Relaxed structures from a DFT study of interstitial O in SnO2 (P42/mnm)

They can include metastable forms, forms that only their symmetry keeps from distorting, and reference structures, such as a clean host or a free molecule. Many lattices were held, and may come from another functional. Learned potentials proposed many of the starting structures, and made any amorphous part.

A supercell with the defect (81 O and 40 Sn atoms, charge +1, net moment 1 μB), relaxed in HSE06:
121
Lattice="9.5191 -4.7596 -6.4013 -4.7596 -9.5191 6.4013 -9.5191 4.7596 -6.4013" pbc="T T T"
O 0.887 -0.94 -11.236
O 1.49 -3.261 -9.604
O -1.462 -1.499 -9.607
Sn -0.005 0.001 -9.61
O -3.33 1.464 -9.595
O -3.799 -5.717 -7.984
O -0.929 -3.864 -8.005
O 3.838 -3.824 -8.004
Sn -2.378 -2.38 -7.997
Sn 2.408 -2.346 -8.005
O -3.835 -0.925 -8.005
O 0.925 -0.913 -8.013
O -5.68 0.929 -7.995
O -1.462 -6.215 -6.399
O 3.284 -6.207 -6.403
Sn -4.749 -4.759 -6.391
Sn 4.749 -4.768 -6.403
Sn 0.038 -4.722 -6.4
O -3.297 -3.305 -6.402
O 1.474 -3.273 -6.405
O 6.208 -3.315 -6.408
O -6.192 -1.474 -6.406
O -1.449 -1.474 -6.397
Sn -4.757 -0.007 -6.402
Sn -0.015 -0.016 -6.398
O -3.303 1.445 -6.397
O -8.045 1.467 -6.395
O -3.623 -7.984 -5.853
O -5.814 -8.725 -4.795
O 3.823 -8.616 -4.784
O -0.93 -8.545 -4.818
Sn -7.159 -7.163 -4.801
Sn 7.058 -7.212 -4.769
Sn 2.387 -7.138 -4.798
O 0.902 -5.69 -4.798
O 5.649 -5.709 -4.793
O -3.785 -5.636 -4.775
O -5.694 -3.856 -4.804
O -0.929 -3.858 -4.793
O 3.844 -3.824 -4.804
Sn -7.127 -2.371 -4.808
Sn -2.384 -2.379 -4.797
Sn 2.412 -2.347 -4.804
O -8.556 -0.886 -4.815
O -3.842 -0.925 -4.8
O 0.927 -0.919 -4.792
O -5.669 0.94 -4.806
Sn -7.115 2.399 -4.818
Sn -2.218 -6.956 -4.66
O -10.908 -1.376 -3.344
O -1.46 -10.939 -3.22
Sn 4.742 -9.557 -3.191
Sn 0.005 -9.503 -3.206
O 6.195 -8.108 -3.164
O -3.282 -8.025 -3.207
O 1.453 -8.05 -3.198
O -6.212 -6.257 -3.211
O 3.299 -6.216 -3.198
Sn -9.491 -4.758 -3.217
Sn -4.795 -4.774 -3.194
Sn 4.751 -4.76 -3.198
Sn 0.061 -4.705 -3.179
O -8.042 -3.299 -3.218
O -3.334 -3.327 -3.222
O 1.505 -3.293 -3.218
O -1.487 -1.464 -3.193
O -6.22 -1.447 -3.202
Sn -4.762 0.002 -3.201
Sn -9.456 0.069 -3.229
O -3.303 1.451 -3.19
O -1.389 -6.153 -3.072
Sn -11.694 -2.2 -1.75
Sn 2.374 -11.904 -1.588
O 0.932 -10.434 -1.605
O -5.689 -8.61 -1.605
O -0.925 -8.592 -1.605
O 3.832 -8.633 -1.593
Sn -7.151 -7.157 -1.6
Sn -2.403 -7.154 -1.568
Sn 2.39 -7.14 -1.599
O -8.589 -5.681 -1.605
O -3.86 -5.698 -1.598
O 0.964 -5.649 -1.588
O -5.706 -3.851 -1.599
O -10.345 -3.751 -1.638
O -0.911 -3.817 -1.594
Sn -7.141 -2.376 -1.608
Sn -2.453 -2.449 -1.627
Sn 2.387 -2.378 -1.597
O 0.795 -1.063 -1.597
O -8.619 -0.926 -1.61
O -3.864 -0.944 -1.602
O -12.669 -3.644 -0.596
O -1.444 -10.952 -0.005
O 3.341 -11.017 0.015
Sn 0.016 -9.502 -0.009
O -3.321 -8.085 -0.002
O 1.461 -8.048 -0.004
O -6.236 -6.238 0.006
O -1.461 -6.219 -0.003
O -10.994 -6.15 -0.018
Sn -4.795 -4.79 0.007
Sn 0.003 -4.756 -0.002
Sn -9.495 -4.736 -0.014
O -3.35 -3.361 0.003
O -8.051 -3.292 0.003
O -1.614 -1.567 0.004
Sn -0.217 -0.221 0.004
O 0.93 -10.446 1.586
O -5.678 -8.604 1.617
O -0.91 -8.593 1.589
Sn -7.153 -7.156 1.607
Sn -2.394 -7.163 1.563
O -8.604 -5.671 1.596
O -3.855 -5.709 1.607
O -0.909 -3.808 1.587
O -1.466 -10.936 3.217
Sn -4.75 -9.523 3.215
O -3.246 -8.046 3.205
O -6.214 -6.252 3.214
O -5.688 -8.633 4.842
